Relaxed structures from a DFT study of the coincidence interface of C54 TiSi2(001) with N-terminated TiN(111)

They can include metastable forms and reference structures, such as a clean host or a free molecule. Learned potentials proposed many of the starting structures, and made any amorphous part.

A slab (N76Si50Ti82), relaxed in r2SCAN with the first 38 atoms held:
208
Lattice="11.873 4.1324 0 2.3153 12.3972 0 0 0 28.3006" pbc="T T F"
Ti 1.499 0.725 21.079
Ti 5.995 2.9 21.079
Ti 3.114 3.117 21.079
Ti 10.491 5.075 21.079
Ti 7.61 5.292 21.079
Ti 4.729 5.51 21.079
Ti 1.849 5.727 21.079
Ti 12.106 7.467 21.079
Ti 9.226 7.685 21.079
Ti 6.345 7.902 21.079
Ti 3.464 8.12 21.079
Ti 10.841 10.077 21.079
Ti 7.96 10.295 21.079
Ti 5.079 10.512 21.079
Ti 2.199 10.73 21.079
Ti 12.456 12.47 21.079
Ti 9.576 12.687 21.079
Ti 6.695 12.905 21.079
Ti 11.191 15.08 21.079
N 0 0 22.301
N 4.496 2.175 22.301
N 1.615 2.392 22.301
N 8.992 4.35 22.301
N 6.111 4.567 22.301
N 3.231 4.785 22.301
N 10.608 6.742 22.301
N 7.727 6.96 22.301
N 4.846 7.177 22.301
N 1.965 7.395 22.301
N 12.223 9.135 22.301
N 9.342 9.352 22.301
N 6.461 9.57 22.301
N 3.581 9.787 22.301
N 10.958 11.745 22.301
N 8.077 11.962 22.301
N 5.196 12.18 22.301
N 12.573 14.137 22.301
N 9.692 14.355 22.301
Si 8.969 3.864 7.041
Si 4.358 6.518 7.019
Si 2.33 10.478 7.045
Si 9.362 14.518 7.036
Ti 6.718 5.115 7.088
Si 2.119 7.738 7.051
Si 6.951 7.786 7.143
Ti 4.568 9.242 7.071
Ti 9.231 9.231 7.149
Si 9.264 11.908 7.142
Si 4.27 12.116 7.128
Ti 11.669 13.325 7.077
Si 2.248 2.249 7.24
Si 4.205 3.845 7.196
Ti 1.972 5.023 7.197
Ti 11.525 5.113 7.224
Si 9.123 6.536 7.179
Si 7.018 10.597 7.212
Si 11.549 10.63 7.197
Si 11.41 7.819 7.265
Ti 6.838 13.349 7.271
Ti 12.743 15.434 9.022
Ti 5.664 3.003 9.107
Si 7.995 4.419 9.168
Si 5.567 5.746 9.243
Ti 3.264 7.101 9.236
Si 5.678 8.594 9.239
Si 3.263 9.895 9.199
Ti 5.65 11.33 9.241
Si 12.838 12.64 9.239
Si 10.419 14.017 9.165
Ti 0.878 3.005 9.333
Si 10.35 8.501 9.345
Si 8.048 9.942 9.317
Si 12.714 9.864 9.328
Si 3.262 12.69 9.312
Si 8.105 12.655 9.344
Si 3.27 1.621 9.434
Si 3.284 4.403 9.39
Si 10.321 5.803 9.351
Ti 7.969 7.159 9.41
Ti 10.426 11.284 9.38
Si 3.278 8.534 11.233
Ti 8.084 3.013 11.283
Ti 5.669 7.176 11.348
Si 12.692 14.098 11.27
Si 5.771 4.331 11.423
Si 10.387 4.286 11.357
Si 8.139 5.546 11.432
Si 7.62 8.784 11.42
Si 10.787 9.72 11.4
Si 5.491 9.927 11.439
Ti 3.172 11.217 11.401
Si 10.382 12.882 11.42
Si 7.994 14.133 11.361
Si 0.667 1.565 11.487
Si 3.321 5.932 11.537
Ti 12.799 11.294 11.471
Ti 3.312 3.022 11.572
Si 1.007 4.351 11.595
Ti 10.328 7.176 11.596
Ti 8.092 11.297 11.552
Si 5.672 12.608 11.584
Si 7.762 7.079 13.094
Si 9.206 9.338 13.081
Si 10.745 11.442 13.143
Ti 1.655 0.64 13.619
Ti 4.747 5.476 13.584
Ti 3.447 8.102 13.646
Ti 5.989 2.861 13.678
Si 1.787 5.736 13.712
Si 12.1 7.415 13.78
Si 2.265 10.823 13.766
Si 6.668 11.189 13.787
Si 11.163 15.252 13.775
N 12.589 14.347 14.528
N 3.127 4.869 14.645
N 1.554 2.393 14.652
N 6.075 4.546 14.744
N 4.821 7.175 14.7
N 1.94 7.294 14.694
N 12.316 9.041 14.664
N 3.449 9.788 14.733
N 5.313 12.111 14.731
N 9.779 14.437 14.735
N 4.562 2.202 14.782
N 9.002 4.284 14.823
N 10.74 6.8 14.755
N 7.746 6.981 14.807
N 9.332 9.356 14.803
N 6.462 9.701 14.818
N 10.939 11.723 14.826
N 7.986 11.911 14.847
N 2.43 12.322 14.761
Ti 9.186 6 15.785
Ti 3.086 1.48 15.925
Ti 6.182 6.242 15.919
Ti 7.793 8.661 15.901
Ti 4.982 8.857 15.898
Ti 9.407 11.042 15.94
Ti 11.041 13.419 15.945
Ti 8.216 13.584 15.929
Ti 7.464 3.702 16.024
Ti 4.563 3.845 15.98
Ti 1.789 4.001 16.005
Ti 12.012 5.737 15.998
Ti 3.335 6.446 16.045
Ti 10.703 8.437 15.986
Ti 2.021 9.003 15.997
Ti 12.332 10.798 15.988
Ti 3.757 11.388 16.041
Ti 12.742 15.853 16.029
Ti 6.558 11.263 16.191
N 1.535 0.707 17.221
N 5.993 2.915 17.225
N 3.124 3.1 17.243
N 10.489 5.096 17.209
N 7.627 5.328 17.192
N 4.738 5.513 17.229
N 1.835 5.71 17.232
N 12.126 7.456 17.215
N 9.235 7.684 17.166
N 6.335 7.915 17.189
N 3.446 8.127 17.209
N 10.835 10.071 17.217
N 2.2 10.701 17.232
N 12.429 12.459 17.216
N 9.583 12.698 17.208
N 11.194 15.088 17.217
N 7.971 10.283 17.262
N 5.073 10.477 17.288
N 6.711 12.942 17.267
Ti 10.621 6.722 18.439
Ti 7.752 6.963 18.427
Ti 10.959 11.732 18.43
Ti 4.497 2.188 18.451
Ti 1.621 2.391 18.47
Ti 9.014 4.355 18.452
Ti 6.105 4.588 18.491
Ti 3.235 4.794 18.459
Ti 4.84 7.185 18.46
Ti 1.954 7.388 18.48
Ti 12.227 9.125 18.48
Ti 9.348 9.346 18.475
Ti 6.456 9.569 18.497
Ti 3.569 9.785 18.468
Ti 8.103 11.979 18.494
Ti 5.184 12.193 18.514
Ti 12.574 14.124 18.468
Ti 9.704 14.357 18.479
Ti 14.184 16.526 18.47
N 3 1.451 19.687
N 7.491 3.637 19.662
N 4.622 3.853 19.678
N 1.731 4.051 19.674
N 11.993 5.794 19.672
N 9.105 6.026 19.66
N 6.231 6.245 19.659
N 3.345 6.456 19.674
N 10.725 8.409 19.663
N 7.848 8.62 19.667
N 4.962 8.834 19.686
N 2.069 9.053 19.678
N 12.337 10.792 19.673
N 9.458 11.018 19.678
N 6.584 11.237 19.686
N 3.7 11.449 19.688
N 11.069 13.421 19.667
N 8.203 13.64 19.68
N 12.688 15.802 19.67

A slab (N76Si52Ti83), relaxed in r2SCAN with the first 38 atoms held:
211
Lattice="11.873 4.1324 0 2.3153 12.3972 0 0 0 28.3006" pbc="T T F"
Ti 1.499 0.725 21.079
Ti 5.995 2.9 21.079
Ti 3.114 3.117 21.079
Ti 10.491 5.075 21.079
Ti 7.61 5.292 21.079
Ti 4.729 5.51 21.079
Ti 1.849 5.727 21.079
Ti 12.106 7.467 21.079
Ti 9.226 7.685 21.079
Ti 6.345 7.902 21.079
Ti 3.464 8.12 21.079
Ti 10.841 10.077 21.079
Ti 7.96 10.295 21.079
Ti 5.079 10.512 21.079
Ti 2.199 10.73 21.079
Ti 12.456 12.47 21.079
Ti 9.576 12.687 21.079
Ti 6.695 12.905 21.079
Ti 11.191 15.08 21.079
N 0 0 22.301
N 4.496 2.175 22.301
N 1.615 2.392 22.301
N 8.992 4.35 22.301
N 6.111 4.567 22.301
N 3.231 4.785 22.301
N 10.608 6.742 22.301
N 7.727 6.96 22.301
N 4.846 7.177 22.301
N 1.965 7.395 22.301
N 12.223 9.135 22.301
N 9.342 9.352 22.301
N 6.461 9.57 22.301
N 3.581 9.787 22.301
N 10.958 11.745 22.301
N 8.077 11.962 22.301
N 5.196 12.18 22.301
N 12.573 14.137 22.301
N 9.692 14.355 22.301
Si 4.957 11.919 6.93
Ti 0.418 0.943 7.031
Si 3.026 2.138 7.032
Si 5.122 3.721 7.02
Si 5.496 6.339 6.991
Si 7.767 7.653 6.992
Ti 5.215 9.13 6.983
Ti 10.025 9.185 7.044
Si 2.709 10.591 7.001
Ti 7.719 4.929 7.075
Ti 2.857 5.01 7.062
Si 9.972 6.482 7.077
Si 2.713 7.805 7.069
Si 12.205 7.827 7.089
Si 7.759 10.434 7.053
Si 12.486 10.47 7.08
Si 9.852 11.942 7.065
Ti 12.334 13.2 7.066
Ti 7.621 13.278 7.06
Si 10.143 14.577 7.08
Si 12.383 15.893 7.1
Ti 6.371 11.233 9.024
Ti 6.451 2.928 9.102
Ti 1.71 2.966 9.099
Ti 4.092 7.096 9.079
Si 6.499 8.437 9.053
Si 3.982 9.827 9.08
Si 4.038 12.647 9.105
Si 4.062 1.555 9.175
Si 4.12 4.345 9.157
Si 8.901 4.274 9.228
Si 6.425 5.615 9.185
Si 1.655 5.655 9.215
Si 1.724 8.482 9.245
Si 8.781 9.809 9.184
Ti 11.16 11.203 9.165
Si 8.817 12.622 9.233
Si 11.177 5.673 9.26
Ti 8.82 7.035 9.289
Si 11.195 8.491 9.261
Si 11.112 13.881 9.255
Ti 13.546 15.321 9.312
Si 6.383 9.811 11.123
Si 1.777 1.597 11.207
Si 3.936 5.675 11.208
Ti 6.358 7.074 11.248
Ti 4.099 11.189 11.204
Ti 4.062 2.99 11.297
Ti 1.685 7.019 11.341
Si 8.493 8.505 11.314
Si 6.429 12.605 11.348
Si 6.495 4.288 11.42
Si 11.383 4.334 11.438
Si 8.85 5.532 11.44
Ti 11.151 7.116 11.402
Si 4.105 8.44 11.357
Si 11.36 9.854 11.373
Ti 8.712 11.165 11.359
Si 11.112 12.537 11.388
Si 8.694 13.976 11.386
Ti 11.142 15.29 11.398
Si 1.657 4.266 11.48
Si 13.414 13.877 11.48
Si 9.711 9.368 13.046
Si 7.918 6.907 13.124
Si 3.272 9.841 13.107
Si 5.836 11.052 13.261
Ti 1.432 0.501 13.443
Si 5.603 8.167 13.378
Ti 4.991 5.502 13.467
Ti 6.026 2.871 13.638
Ti 10.402 5.095 13.627
Si 9.417 11.926 13.602
Ti 12.437 12.568 13.602
Si 3.2 3.143 13.653
Si 1.78 5.817 13.682
Si 12.076 7.482 13.731
Si 11.196 15.12 13.874
N 6.227 9.571 14.331
N 1.665 2.476 14.488
N 3.169 4.803 14.484
N 12.355 9.053 14.634
N 5.222 12.117 14.641
N 4.43 2.273 14.734
N 11.852 4.176 14.73
N 4.898 7.181 14.677
N 1.883 7.299 14.73
N 10.859 11.816 14.665
N 9.006 4.272 14.813
N 6.115 4.541 14.755
N 10.751 6.764 14.771
N 7.794 6.964 14.819
N 9.411 9.332 14.768
N 3.48 9.742 14.812
N 8.163 11.977 14.82
N 12.453 14.179 14.801
N 9.758 14.416 14.772
Ti 3.053 1.41 15.947
Ti 3.335 6.496 15.95
Ti 7.888 8.646 15.908
Ti 6.606 11.256 15.913
Ti 3.666 11.449 15.939
Ti 7.477 3.704 16.03
Ti 9.153 6.018 15.986
Ti 6.258 6.212 15.968
Ti 10.726 8.397 15.998
Ti 4.926 8.841 15.961
Ti 2.028 9.046 15.964
Ti 12.257 10.797 15.998
Ti 9.479 11.001 16.043
Ti 8.176 13.645 15.961
Ti 12.773 15.801 16.018
Ti 4.616 3.877 16.058
Ti 1.765 4.07 16.078
Ti 12.035 5.779 16.051
Ti 10.995 13.421 16.075
N 1.537 0.706 17.212
N 5.991 2.912 17.238
N 3.123 3.099 17.232
N 10.522 5.079 17.24
N 7.637 5.322 17.246
N 4.725 5.546 17.214
N 1.842 5.732 17.213
N 12.135 7.471 17.238
N 9.235 7.7 17.2
N 6.354 7.918 17.174
N 3.449 8.117 17.197
N 7.944 10.287 17.197
N 5.083 10.499 17.173
N 2.208 10.702 17.237
N 12.424 12.454 17.229
N 6.694 12.89 17.192
N 10.835 10.056 17.254
N 9.545 12.697 17.264
N 11.191 15.095 17.269
Ti 7.727 6.976 18.439
Ti 3.579 9.773 18.445
Ti 8.069 11.958 18.443
Ti 5.19 12.164 18.444
Ti 4.479 2.18 18.461
Ti 1.634 2.389 18.468
Ti 9.006 4.36 18.487
Ti 6.106 4.584 18.481
Ti 3.24 4.789 18.473
Ti 10.633 6.752 18.481
Ti 4.854 7.173 18.45
Ti 1.965 7.374 18.451
Ti 12.226 9.134 18.472
Ti 9.34 9.361 18.462
Ti 6.465 9.571 18.462
Ti 10.958 11.733 18.497
Ti 2.332 12.396 18.482
Ti 12.576 14.119 18.486
Ti 9.67 14.356 18.506
N 3.003 1.435 19.675
N 7.496 3.634 19.681
N 4.614 3.844 19.675
N 1.74 4.058 19.676
N 11.994 5.795 19.678
N 9.115 6.025 19.672
N 6.232 6.246 19.671
N 3.35 6.456 19.671
N 10.724 8.41 19.682
N 7.835 8.631 19.659
N 4.966 8.845 19.654
N 2.082 9.058 19.672
N 12.339 10.804 19.682
N 9.448 11.018 19.68
N 6.571 11.225 19.661
N 3.705 11.443 19.667
N 11.066 13.417 19.682
N 8.188 13.631 19.683
N 12.694 15.801 19.679

A slab (N76Si54Ti84), relaxed in r2SCAN with the first 38 atoms held:
214
Lattice="11.873 4.1324 0 2.3153 12.3972 0 0 0 28.3006" pbc="T T F"
Ti 1.499 0.725 21.079
Ti 5.995 2.9 21.079
Ti 3.114 3.117 21.079
Ti 10.491 5.075 21.079
Ti 7.61 5.292 21.079
Ti 4.729 5.51 21.079
Ti 1.849 5.727 21.079
Ti 12.106 7.467 21.079
Ti 9.226 7.685 21.079
Ti 6.345 7.902 21.079
Ti 3.464 8.12 21.079
Ti 10.841 10.077 21.079
Ti 7.96 10.295 21.079
Ti 5.079 10.512 21.079
Ti 2.199 10.73 21.079
Ti 12.456 12.47 21.079
Ti 9.576 12.687 21.079
Ti 6.695 12.905 21.079
Ti 11.191 15.08 21.079
N 0 0 22.301
N 4.496 2.175 22.301
N 1.615 2.392 22.301
N 8.992 4.35 22.301
N 6.111 4.567 22.301
N 3.231 4.785 22.301
N 10.608 6.742 22.301
N 7.727 6.96 22.301
N 4.846 7.177 22.301
N 1.965 7.395 22.301
N 12.223 9.135 22.301
N 9.342 9.352 22.301
N 6.461 9.57 22.301
N 3.581 9.787 22.301
N 10.958 11.745 22.301
N 8.077 11.962 22.301
N 5.196 12.18 22.301
N 12.573 14.137 22.301
N 9.692 14.355 22.301
Si 2.881 2.716 6.848
Si 3.146 10.791 6.83
Ti 0.474 1.258 6.926
Si 5.317 3.815 6.928
Si 0.755 3.958 6.874
Si 9.835 4.041 6.906
Si 9.938 6.7 6.946
Si 7.82 7.998 6.94
Si 2.785 8.185 6.862
Ti 10.179 9.404 6.903
Si 7.929 10.687 6.917
Si 9.882 12.318 6.898
Si 5.074 12.408 6.886
Ti 7.576 13.526 6.879
Ti 12.357 13.618 6.892
Si 9.878 15.025 6.871
Ti 7.604 5.321 7.008
Ti 3.082 5.415 6.975
Ti 5.425 9.528 6.983
Si 12.651 10.712 6.978
Si 5.548 6.826 7.063
Ti 6.491 11.519 8.927
Ti 13.596 15.726 8.886
Si 1.768 0.646 9.034
Si 4.104 1.972 8.965
Ti 4.115 7.443 9.035
Si 11.339 8.673 9.003
Si 1.754 8.775 8.998
Si 4.062 10.147 9.022
Si 8.94 10.091 9.036
Ti 11.261 11.56 8.974
Si 11.148 14.348 8.994
Ti 1.806 3.322 9.131
Ti 6.503 3.283 9.127
Si 8.922 4.628 9.095
Si 4.212 4.706 9.111
Si 11.222 6.022 9.133
Si 6.604 8.74 9.094
Si 8.861 12.954 9.058
Si 1.759 5.997 9.173
Si 6.454 5.981 9.239
Ti 8.906 7.357 9.212
Si 13.718 14.37 10.901
Si 11.474 10.004 10.994
Si 6.461 13.044 11.045
Ti 4.16 11.585 11.086
Si 11.053 13.025 11.138
Si 1.857 1.9 11.213
Ti 4.128 3.303 11.22
Si 8.683 8.854 11.193
Si 6.41 10.146 11.185
Ti 9 11.458 11.174
Ti 8.927 3.176 11.307
Si 11.399 4.632 11.255
Si 8.885 5.742 11.286
Si 3.948 6.138 11.269
Ti 11.203 7.432 11.343
Ti 1.608 7.455 11.338
Si 4.138 8.877 11.263
Si 8.811 14.238 11.285
Ti 6.432 7.455 11.378
Si 1.718 4.57 11.497
Si 6.537 4.556 11.454
Si 12.866 13.647 12.92
Si 10.166 9.241 12.976
Si 11.091 11.515 13.014
Si 5.777 11.738 13.045
Si 8.36 7.098 13.064
Si 3.253 10.374 13.052
Si 7.971 12.731 13.087
Ti 1.277 0.707 13.42
Ti 10.356 5.191 13.538
Ti 4.99 5.451 13.457
Ti 7.833 10.221 13.505
Ti 5.978 2.878 13.612
Si 3.221 3.195 13.634
Ti 3.407 7.975 13.592
Si 1.778 5.782 13.697
Si 12.042 7.53 13.726
Si 6.235 7.917 13.817
Si 11.09 15.209 13.816
N 1.645 2.542 14.482
N 3.163 4.813 14.513
N 12.436 14.172 14.604
N 11.799 4.191 14.694
N 4.905 7.149 14.736
N 7.693 7.051 14.717
N 12.345 9.079 14.668
N 6.43 9.435 14.739
N 9.4 9.362 14.653
N 3.561 9.754 14.72
N 8.069 11.919 14.75
N 5.148 12.236 14.655
N 4.375 2.297 14.759
N 8.987 4.309 14.778
N 6.105 4.541 14.801
N 10.727 6.792 14.772
N 1.981 7.246 14.781
N 10.983 11.726 14.75
N 9.761 14.44 14.76
Ti 9.477 11.025 15.906
Ti 6.522 11.224 15.949
Ti 3.647 11.433 15.881
Ti 8.176 13.607 15.916
Ti 3.027 1.447 15.97
Ti 7.481 3.704 16.019
Ti 12.008 5.792 16.04
Ti 9.121 6.031 15.966
Ti 6.228 6.174 16.009
Ti 10.695 8.432 15.999
Ti 7.897 8.656 16.021
Ti 4.954 8.865 16.019
Ti 2.05 9.03 15.959
Ti 12.351 10.815 15.998
Ti 11.022 13.395 15.964
Ti 12.762 15.84 15.967
Ti 4.622 3.863 16.064
Ti 1.76 4.055 16.092
Ti 3.396 6.424 16.062
N 1.511 0.705 17.201
N 5.994 2.888 17.221
N 10.495 5.088 17.213
N 1.853 5.72 17.25
N 12.118 7.478 17.239
N 9.243 7.689 17.229
N 6.355 7.911 17.237
N 3.449 8.111 17.215
N 10.837 10.083 17.213
N 7.944 10.308 17.192
N 5.057 10.509 17.208
N 2.193 10.708 17.203
N 12.437 12.47 17.207
N 9.557 12.694 17.19
N 6.682 12.905 17.184
N 11.197 15.081 17.219
N 3.116 3.101 17.259
N 7.634 5.316 17.254
N 4.753 5.514 17.283
Ti 8.073 11.961 18.421
Ti 5.178 12.176 18.448
Ti 4.479 2.173 18.471
Ti 1.622 2.397 18.487
Ti 9.008 4.346 18.474
Ti 6.109 4.576 18.495
Ti 3.238 4.786 18.485
Ti 10.626 6.751 18.461
Ti 7.746 6.968 18.467
Ti 4.841 7.175 18.492
Ti 1.951 7.385 18.467
Ti 12.227 9.132 18.483
Ti 9.338 9.37 18.474
Ti 6.463 9.584 18.492
Ti 3.565 9.789 18.451
Ti 10.953 11.74 18.451
Ti 2.317 12.395 18.459
Ti 12.573 14.12 18.46
Ti 9.679 14.349 18.48
N 2.997 1.438 19.676
N 7.504 3.62 19.675
N 4.619 3.834 19.687
N 1.729 4.057 19.686
N 11.992 5.792 19.673
N 9.113 6.02 19.673
N 6.235 6.244 19.684
N 3.349 6.459 19.689
N 10.72 8.417 19.677
N 7.841 8.638 19.668
N 4.963 8.851 19.672
N 2.075 9.063 19.669
N 12.331 10.806 19.678
N 9.452 11.027 19.664
N 6.573 11.238 19.661
N 3.696 11.449 19.671
N 11.067 13.416 19.659
N 8.194 13.628 19.669
N 12.692 15.798 19.666

A slab (N76Si56Ti85), relaxed in r2SCAN with the first 38 atoms held:
217
Lattice="11.873 4.1324 0 2.3153 12.3972 0 0 0 28.3006" pbc="T T F"
Ti 1.499 0.725 21.079
Ti 5.995 2.9 21.079
Ti 3.114 3.117 21.079
Ti 10.491 5.075 21.079
Ti 7.61 5.292 21.079
Ti 4.729 5.51 21.079
Ti 1.849 5.727 21.079
Ti 12.106 7.467 21.079
Ti 9.226 7.685 21.079
Ti 6.345 7.902 21.079
Ti 3.464 8.12 21.079
Ti 10.841 10.077 21.079
Ti 7.96 10.295 21.079
Ti 5.079 10.512 21.079
Ti 2.199 10.73 21.079
Ti 12.456 12.47 21.079
Ti 9.576 12.687 21.079
Ti 6.695 12.905 21.079
Ti 11.191 15.08 21.079
N 0 0 22.301
N 4.496 2.175 22.301
N 1.615 2.392 22.301
N 8.992 4.35 22.301
N 6.111 4.567 22.301
N 3.231 4.785 22.301
N 10.608 6.742 22.301
N 7.727 6.96 22.301
N 4.846 7.177 22.301
N 1.965 7.395 22.301
N 12.223 9.135 22.301
N 9.342 9.352 22.301
N 6.461 9.57 22.301
N 3.581 9.787 22.301
N 10.958 11.745 22.301
N 8.077 11.962 22.301
N 5.196 12.18 22.301
N 12.573 14.137 22.301
N 9.692 14.355 22.301
Si 3.002 7.716 6.366
Si 10.683 8.675 6.388
Si 0.388 0.567 6.604
Si 3.116 4.043 6.627
Si 10.519 11.194 6.633
Si 12.629 12.772 6.555
Si 12.71 15.414 6.617
Si 5.353 3.03 6.653
Si 0.729 3.136 6.654
Si 7.38 4.616 6.749
Si 7.434 7.151 6.66
Si 5.443 8.521 6.741
Ti 12.949 10.02 6.73
Ti 3.244 10.229 6.699
Si 5.794 11.113 6.748
Ti 10.153 14.128 6.706
Ti 2.959 1.464 6.781
Ti 5.062 5.834 6.845
Ti 10.03 6.115 6.77
Si 7.649 12.774 6.764
Ti 8.014 9.775 6.852
Ti 8.944 3.805 8.642
Ti 9.095 11.994 8.737
Ti 4.235 12.079 8.726
Si 11.441 13.389 8.726
Si 13.746 14.873 8.736
Si 6.601 2.358 8.834
Si 11.307 5.229 8.786
Ti 1.938 7.888 8.78
Si 11.44 10.593 8.783
Si 1.822 2.427 8.863
Ti 4.292 3.724 8.946
Si 2 5.086 8.882
Si 6.585 5.226 8.947
Si 8.89 6.628 8.936
Ti 11.377 7.922 8.863
Si 4.33 9.333 8.873
Si 6.64 13.386 8.918
Si 4.236 6.534 9.047
Ti 6.595 7.93 9.028
Si 9.1 9.237 9.006
Si 6.7 10.592 8.959
Si 11.304 14.778 10.748
Si 1.938 9.392 10.759
Si 1.913 1.066 10.918
Si 11.285 6.485 10.935
Ti 11.522 12.034 10.911
Si 9.104 13.352 10.949
Ti 13.634 16.21 10.882
Si 4.328 5.163 11.026
Si 8.967 5.151 10.954
Si 1.888 6.452 10.965
Si 11.46 9.352 11.024
Si 9.056 10.601 10.994
Si 4.203 10.769 10.954
Si 4.232 2.299 11.074
Ti 6.644 3.688 11.061
Ti 1.973 3.775 11.108
Si 6.648 6.505 11.145
Ti 4.246 7.997 11.123
Ti 6.652 12.013 11.098
Ti 8.959 7.915 11.22
Si 6.681 9.324 11.22
Ti 12.584 14.179 12.908
Si 9.983 4.433 13.049
Si 2.885 11.616 13.047
Si 13.241 11.79 12.984
Si 5.457 4.495 13.131
Si 10.246 6.905 13.132
Si 12.391 8.422 13.067
Si 3.126 9.275 13.087
Si 8.063 11.414 13.108
Si 10.412 12.56 13.057
Si 5.298 12.867 13.059
Si 10.178 14.987 13.082
Ti 0.643 1.688 13.156
Ti 3.061 5.72 13.168
Si 5.264 6.988 13.151
Ti 7.834 13.989 13.202
Ti 7.737 5.655 13.397
Ti 10.341 10.021 13.363
Ti 5.387 10.298 13.367
Si 7.917 8.638 13.66
Si 3.082 3.025 13.757
N 1.948 7.208 14.613
N 9.049 4.447 14.67
N 12.128 9.126 14.667
N 10.806 11.757 14.66
N 5.259 12.11 14.727
N 2.461 12.425 14.65
N 9.563 14.492 14.724
N 4.395 2.26 14.802
N 1.696 2.436 14.808
N 3.216 4.635 14.813
N 6.141 4.634 14.787
N 10.647 6.771 14.849
N 4.885 7.142 14.846
N 7.757 7.094 14.794
N 6.602 9.469 14.752
N 3.69 9.664 14.76
N 8.032 12.057 14.767
N 9.238 9.31 14.852
N 12.563 14.147 14.864
Ti 7.527 3.676 15.926
Ti 2.091 9.036 15.902
Ti 12.282 10.802 15.864
Ti 6.592 11.224 15.943
Ti 11.06 13.421 15.905
Ti 12.717 15.819 15.878
Ti 1.687 4.063 16.042
Ti 12.035 5.796 15.978
Ti 9.149 6.049 15.983
Ti 6.247 6.243 16.006
Ti 3.32 6.421 15.958
Ti 10.718 8.416 15.985
Ti 4.997 8.794 15.967
Ti 9.417 11.056 15.987
Ti 3.733 11.417 15.953
Ti 8.174 13.674 15.983
Ti 3.014 1.394 16.054
Ti 4.629 3.873 16.064
Ti 7.856 8.634 16.147
N 1.502 0.695 17.223
N 6.019 2.922 17.228
N 3.111 3.113 17.238
N 10.514 5.066 17.206
N 7.634 5.308 17.22
N 4.727 5.527 17.241
N 1.819 5.742 17.2
N 12.092 7.462 17.24
N 3.461 8.103 17.199
N 10.824 10.092 17.197
N 5.098 10.49 17.204
N 2.203 10.713 17.165
N 12.453 12.464 17.155
N 9.568 12.719 17.206
N 6.708 12.897 17.242
N 11.201 15.089 17.171
N 9.244 7.684 17.291
N 6.341 7.892 17.29
N 7.957 10.316 17.281
Ti 1.948 7.39 18.446
Ti 3.578 9.776 18.447
Ti 10.956 11.758 18.437
Ti 12.575 14.136 18.415
Ti 4.488 2.188 18.497
Ti 1.618 2.388 18.481
Ti 8.999 4.349 18.454
Ti 6.119 4.572 18.471
Ti 3.223 4.784 18.483
Ti 10.623 6.739 18.472
Ti 7.731 6.943 18.516
Ti 4.834 7.166 18.477
Ti 12.222 9.146 18.456
Ti 9.362 9.367 18.505
Ti 6.451 9.585 18.505
Ti 8.071 11.978 18.468
Ti 5.196 12.173 18.465
Ti 2.321 12.385 18.458
Ti 9.694 14.363 18.467
N 2.077 9.059 19.65
N 3 1.446 19.683
N 7.505 3.626 19.669
N 4.609 3.846 19.683
N 1.725 4.061 19.676
N 11.992 5.783 19.677
N 9.115 6.007 19.682
N 6.228 6.235 19.69
N 3.332 6.456 19.671
N 10.728 8.413 19.685
N 7.846 8.63 19.689
N 4.953 8.846 19.68
N 12.334 10.813 19.658
N 9.466 11.03 19.675
N 6.576 11.239 19.69
N 3.692 11.443 19.661
N 11.078 13.419 19.654
N 8.201 13.642 19.677
N 12.694 15.795 19.654
